Relaxed structures from a DFT study of SiHCl adsorbed on Si-terminated CoSi2(111)

They can include metastable forms and reference structures, such as a clean host or a free molecule. Learned potentials proposed many of the starting structures, and made any amorphous part.

A slab (ClCo36HSi73), relaxed in rev-vdW-DF2 with the first 54 atoms held:
111
Lattice="11.3475 0 0 -5.6737 9.8272 0 0 0 27.5" pbc="T T F"
Si 0 2.184 6
Si 3.783 2.184 6
Si 7.565 2.184 6
Si -1.891 5.46 6
Si 1.891 5.46 6
Si 5.674 5.46 6
Si -3.782 8.735 6
Si 0 8.735 6
Si 3.783 8.735 6
Co 1.891 1.092 6.772
Co 5.674 1.092 6.772
Co 9.456 1.092 6.772
Co 0 4.368 6.772
Co 3.783 4.368 6.772
Co 7.565 4.368 6.772
Co -1.891 7.643 6.772
Co 1.891 7.643 6.772
Co 5.674 7.643 6.772
Si 0 0 7.544
Si 3.783 0 7.544
Si 7.565 0 7.544
Si -1.891 3.276 7.544
Si 1.891 3.276 7.544
Si 5.674 3.276 7.544
Si -3.783 6.552 7.544
Si 0 6.552 7.544
Si 3.783 6.552 7.544
Si 1.891 1.092 9.088
Si 5.674 1.092 9.088
Si 9.456 1.092 9.088
Si 0 4.368 9.088
Si 3.783 4.368 9.088
Si 7.565 4.368 9.088
Si -1.891 7.643 9.088
Si 1.891 7.643 9.088
Si 5.674 7.643 9.088
Co 0 0 9.861
Co 3.783 0 9.861
Co 7.565 0 9.861
Co -1.891 3.276 9.861
Co 1.891 3.276 9.861
Co 5.674 3.276 9.861
Co -3.783 6.552 9.861
Co 0 6.552 9.861
Co 3.783 6.552 9.861
Si 0 2.184 10.633
Si 3.783 2.184 10.633
Si 7.565 2.184 10.633
Si -1.891 5.46 10.633
Si 1.891 5.46 10.633
Si 5.674 5.46 10.633
Si -3.782 8.735 10.633
Si 0 8.735 10.633
Si 3.783 8.735 10.633
Si -1.865 3.26 12.185
Si 1.919 3.267 12.194
Si 5.702 3.26 12.19
Si -3.758 6.533 12.187
Si 0.029 6.536 12.193
Si 3.808 6.536 12.182
Si -5.65 9.808 12.195
Si -1.858 9.805 12.194
Si 1.919 9.808 12.188
Co 0.023 2.171 12.936
Co 3.809 2.166 12.929
Co 7.591 2.166 12.94
Co -1.868 5.444 12.937
Co 5.696 5.445 12.942
Co -3.756 8.717 12.936
Co 0.032 8.718 12.945
Co 3.803 8.717 12.947
Co 1.918 5.452 12.95
Si 1.911 1.081 13.707
Si 5.694 1.08 13.714
Si 9.477 1.079 13.711
Si 0.022 4.359 13.712
Si 3.803 4.354 13.712
Si 7.587 4.355 13.702
Si -1.867 7.63 13.712
Si 1.911 7.63 13.741
Si 5.695 7.63 13.709
Si 0.014 2.175 15.25
Si 3.803 2.172 15.242
Si 7.58 2.188 15.245
Si -1.88 5.445 15.245
Si 5.708 5.435 15.245
Si -3.763 8.72 15.249
Si 1.919 5.468 15.267
Si 0.026 8.727 15.256
Si 3.791 8.714 15.253
Co 1.911 1.083 16.008
Co 5.686 1.08 16.021
Co 9.461 1.072 16.015
Co 0.024 4.359 16.016
Co 3.796 4.35 16.014
Co 7.584 4.357 16.013
Co -1.87 7.642 16.018
Co 5.68 7.629 16.012
Co 1.891 7.646 16.114
Si 0.027 0.004 16.653
Si 3.783 0 16.694
Si 7.549 0.052 16.722
Si -1.872 3.269 16.69
Si 1.902 3.257 16.683
Si 5.681 3.265 16.687
Si -3.763 6.547 16.688
Si -0.032 6.52 16.669
Si 3.851 6.472 16.738
Si 2.54 7.867 18.255
H 3.59 8.711 18.898
Cl 1.429 7.079 19.82

A slab (ClCo36HSi73), relaxed in rev-vdW-DF2 with the first 54 atoms held:
111
Lattice="11.3475 0 0 -5.6737 9.8272 0 0 0 27.5" pbc="T T F"
Si 0 2.184 6
Si 3.783 2.184 6
Si 7.565 2.184 6
Si -1.891 5.46 6
Si 1.891 5.46 6
Si 5.674 5.46 6
Si -3.782 8.735 6
Si 0 8.735 6
Si 3.783 8.735 6
Co 1.891 1.092 6.772
Co 5.674 1.092 6.772
Co 9.456 1.092 6.772
Co 0 4.368 6.772
Co 3.783 4.368 6.772
Co 7.565 4.368 6.772
Co -1.891 7.643 6.772
Co 1.891 7.643 6.772
Co 5.674 7.643 6.772
Si 0 0 7.544
Si 3.783 0 7.544
Si 7.565 0 7.544
Si -1.891 3.276 7.544
Si 1.891 3.276 7.544
Si 5.674 3.276 7.544
Si -3.783 6.552 7.544
Si 0 6.552 7.544
Si 3.783 6.552 7.544
Si 1.891 1.092 9.088
Si 5.674 1.092 9.088
Si 9.456 1.092 9.088
Si 0 4.368 9.088
Si 3.783 4.368 9.088
Si 7.565 4.368 9.088
Si -1.891 7.643 9.088
Si 1.891 7.643 9.088
Si 5.674 7.643 9.088
Co 0 0 9.861
Co 3.783 0 9.861
Co 7.565 0 9.861
Co -1.891 3.276 9.861
Co 1.891 3.276 9.861
Co 5.674 3.276 9.861
Co -3.783 6.552 9.861
Co 0 6.552 9.861
Co 3.783 6.552 9.861
Si 0 2.184 10.633
Si 3.783 2.184 10.633
Si 7.565 2.184 10.633
Si -1.891 5.46 10.633
Si 1.891 5.46 10.633
Si 5.674 5.46 10.633
Si -3.782 8.735 10.633
Si 0 8.735 10.633
Si 3.783 8.735 10.633
Si -1.865 3.263 12.188
Si 1.921 3.26 12.19
Si 5.703 3.263 12.183
Si -3.757 6.535 12.193
Si 0.021 6.534 12.193
Si 3.818 6.533 12.195
Si -5.644 9.816 12.187
Si -1.864 9.813 12.186
Si 1.92 9.818 12.195
Co 0.023 2.174 12.939
Co 3.811 2.17 12.941
Co 7.589 2.177 12.948
Co -1.873 5.443 12.944
Co 1.915 5.447 12.929
Co -3.757 8.724 12.937
Co 0.023 8.722 12.935
Co 3.813 8.723 12.936
Co 5.704 5.439 12.951
Si 1.91 1.081 13.703
Si 5.694 1.081 13.709
Si 9.476 1.082 13.71
Si 0.02 4.358 13.716
Si 3.8 4.357 13.71
Si 7.586 4.358 13.743
Si -1.872 7.631 13.712
Si 1.913 7.633 13.706
Si 5.696 7.628 13.713
Si 0.036 2.172 15.244
Si 3.782 2.166 15.244
Si 1.91 5.45 15.242
Si -3.762 8.735 15.246
Si 0.018 8.729 15.248
Si 3.809 8.729 15.25
Si 7.581 2.189 15.255
Si -1.871 5.444 15.255
Si 5.708 5.432 15.269
Co 1.908 1.082 16.014
Co 5.693 1.096 16.011
Co 9.473 1.098 16.015
Co 0.02 4.367 16.023
Co 3.797 4.364 16.011
Co -1.867 7.629 16.018
Co 1.91 7.632 16.008
Co 5.69 7.627 16.017
Co 7.607 4.369 16.118
Si -1.809 3.266 16.718
Si 1.903 3.276 16.688
Si 5.598 3.255 16.743
Si -3.764 6.597 16.671
Si 0.026 6.553 16.692
Si 3.786 6.554 16.686
Si -5.662 9.815 16.693
Si -1.878 9.815 16.687
Si 1.907 9.804 16.653
Si 7.445 3.704 18.258
H 7.679 2.379 18.904
Cl 7.319 5.061 19.824

A slab (ClCo36HSi73), relaxed in rev-vdW-DF2 with the first 54 atoms held:
111
Lattice="11.3475 0 0 -5.6737 9.8272 0 0 0 27.5" pbc="T T F"
Si 0 2.184 6
Si 3.783 2.184 6
Si 7.565 2.184 6
Si -1.891 5.46 6
Si 1.891 5.46 6
Si 5.674 5.46 6
Si -3.782 8.735 6
Si 0 8.735 6
Si 3.783 8.735 6
Co 1.891 1.092 6.772
Co 5.674 1.092 6.772
Co 9.456 1.092 6.772
Co 0 4.368 6.772
Co 3.783 4.368 6.772
Co 7.565 4.368 6.772
Co -1.891 7.643 6.772
Co 1.891 7.643 6.772
Co 5.674 7.643 6.772
Si 0 0 7.544
Si 3.783 0 7.544
Si 7.565 0 7.544
Si -1.891 3.276 7.544
Si 1.891 3.276 7.544
Si 5.674 3.276 7.544
Si -3.783 6.552 7.544
Si 0 6.552 7.544
Si 3.783 6.552 7.544
Si 1.891 1.092 9.088
Si 5.674 1.092 9.088
Si 9.456 1.092 9.088
Si 0 4.368 9.088
Si 3.783 4.368 9.088
Si 7.565 4.368 9.088
Si -1.891 7.643 9.088
Si 1.891 7.643 9.088
Si 5.674 7.643 9.088
Co 0 0 9.861
Co 3.783 0 9.861
Co 7.565 0 9.861
Co -1.891 3.276 9.861
Co 1.891 3.276 9.861
Co 5.674 3.276 9.861
Co -3.783 6.552 9.861
Co 0 6.552 9.861
Co 3.783 6.552 9.861
Si 0 2.184 10.633
Si 3.783 2.184 10.633
Si 7.565 2.184 10.633
Si -1.891 5.46 10.633
Si 1.891 5.46 10.633
Si 5.674 5.46 10.633
Si -3.782 8.735 10.633
Si 0 8.735 10.633
Si 3.783 8.735 10.633
Si -1.864 3.259 12.192
Si 1.912 3.257 12.194
Si 5.709 3.258 12.195
Si -3.754 6.54 12.187
Si 0.027 6.537 12.185
Si 3.811 6.542 12.195
Si -5.647 9.814 12.185
Si -1.863 9.81 12.19
Si 1.921 9.813 12.186
Co 0.019 2.166 12.948
Co 3.808 2.17 12.93
Co 7.596 2.164 12.947
Co -1.867 5.448 12.937
Co 1.914 5.446 12.936
Co 5.703 5.447 12.936
Co -3.759 8.725 12.941
Co 0.029 8.722 12.941
Co 3.808 8.727 12.946
Si 1.912 1.082 13.715
Si 5.693 1.081 13.713
Si 9.477 1.082 13.74
Si 0.019 4.354 13.712
Si 3.803 4.357 13.707
Si 7.588 4.353 13.712
Si -1.87 7.632 13.703
Si 1.912 7.632 13.71
Si 5.695 7.633 13.71
Si 3.802 2.173 15.243
Si -1.872 5.459 15.246
Si 1.907 5.453 15.249
Si 5.698 5.452 15.25
Si -3.745 8.721 15.245
Si 0.002 8.72 15.245
Si 0.011 2.161 15.262
Si 7.59 2.162 15.261
Si 3.802 8.738 15.252
Co 1.911 1.09 16.02
Co 5.69 1.088 16.019
Co 0.021 4.352 16.017
Co 3.8 4.355 16.008
Co 7.578 4.351 16.018
Co -1.874 7.633 16.014
Co 1.911 7.649 16.013
Co 5.689 7.648 16.014
Co 9.471 1.09 16.112
Si 3.795 0 16.688
Si -1.877 3.321 16.669
Si 1.914 3.277 16.687
Si 5.675 3.276 16.692
Si -3.77 6.539 16.691
Si 0.014 6.539 16.688
Si 3.795 6.526 16.652
Si -5.582 9.814 16.733
Si 1.83 9.814 16.733
Si 9.482 0.402 18.25
H 3.788 8.878 18.883
Cl 9.496 1.748 19.829

A slab (ClCo36HSi73), relaxed in rev-vdW-DF2 with the first 54 atoms held:
111
Lattice="11.3475 0 0 -5.6737 9.8272 0 0 0 27.5" pbc="T T F"
Si 0 2.184 6
Si 3.783 2.184 6
Si 7.565 2.184 6
Si -1.891 5.46 6
Si 1.891 5.46 6
Si 5.674 5.46 6
Si -3.782 8.735 6
Si 0 8.735 6
Si 3.783 8.735 6
Co 1.891 1.092 6.772
Co 5.674 1.092 6.772
Co 9.456 1.092 6.772
Co 0 4.368 6.772
Co 3.783 4.368 6.772
Co 7.565 4.368 6.772
Co -1.891 7.643 6.772
Co 1.891 7.643 6.772
Co 5.674 7.643 6.772
Si 0 0 7.544
Si 3.783 0 7.544
Si 7.565 0 7.544
Si -1.891 3.276 7.544
Si 1.891 3.276 7.544
Si 5.674 3.276 7.544
Si -3.783 6.552 7.544
Si 0 6.552 7.544
Si 3.783 6.552 7.544
Si 1.891 1.092 9.088
Si 5.674 1.092 9.088
Si 9.456 1.092 9.088
Si 0 4.368 9.088
Si 3.783 4.368 9.088
Si 7.565 4.368 9.088
Si -1.891 7.643 9.088
Si 1.891 7.643 9.088
Si 5.674 7.643 9.088
Co 0 0 9.861
Co 3.783 0 9.861
Co 7.565 0 9.861
Co -1.891 3.276 9.861
Co 1.891 3.276 9.861
Co 5.674 3.276 9.861
Co -3.783 6.552 9.861
Co 0 6.552 9.861
Co 3.783 6.552 9.861
Si 0 2.184 10.633
Si 3.783 2.184 10.633
Si 7.565 2.184 10.633
Si -1.891 5.46 10.633
Si 1.891 5.46 10.633
Si 5.674 5.46 10.633
Si -3.782 8.735 10.633
Si 0 8.735 10.633
Si 3.783 8.735 10.633
Si -1.858 3.259 12.185
Si 1.923 3.26 12.184
Si 5.699 3.261 12.188
Si -3.765 6.539 12.195
Si 0.039 6.529 12.192
Si 3.812 6.532 12.184
Si -5.647 9.812 12.189
Si -1.872 9.819 12.195
Si 1.922 9.807 12.185
Co 0.031 2.17 12.947
Co 3.805 2.177 12.948
Co 7.598 2.165 12.925
Co -1.866 5.448 12.927
Co 5.691 5.444 12.948
Co -3.765 8.726 12.947
Co 0.023 8.72 12.927
Co 3.81 8.716 12.946
Co 1.931 5.437 12.96
Si 1.912 1.087 13.735
Si 5.694 1.08 13.696
Si 9.48 1.078 13.7
Si 0.021 4.361 13.698
Si 7.586 4.356 13.695
Si -1.874 7.634 13.71
Si 1.908 7.63 13.697
Si 5.689 7.628 13.735
Si 3.811 4.351 13.759
Si 7.616 2.155 15.216
Si -1.88 5.457 15.236
Si 0.008 8.728 15.237
Si 0.009 2.171 15.254
Si 3.802 2.178 15.258
Si 1.955 5.423 15.259
Si 5.689 5.447 15.258
Si -3.786 8.739 15.261
Si 3.799 8.735 15.253
Co 5.692 1.08 15.995
Co 9.481 1.079 16.016
Co 0.017 4.374 15.988
Co 7.585 4.359 15.994
Co -1.896 7.647 16.018
Co 1.895 7.627 15.987
Co 1.911 1.103 16.056
Co 5.675 7.622 16.056
Co 3.845 4.333 16.157
Si -0.021 6.564 16.645
Si 5.8 3.204 16.663
Si -1.881 3.275 16.671
Si -3.767 6.54 16.69
Si -5.658 9.819 16.71
Si -1.872 9.821 16.69
Si 1.897 9.82 16.67
Si 1.836 3.262 16.769
Si 3.768 6.609 16.766
H 4.53 3.935 17.525
Si 2.742 4.974 18.308
Cl 3.857 4.349 19.999
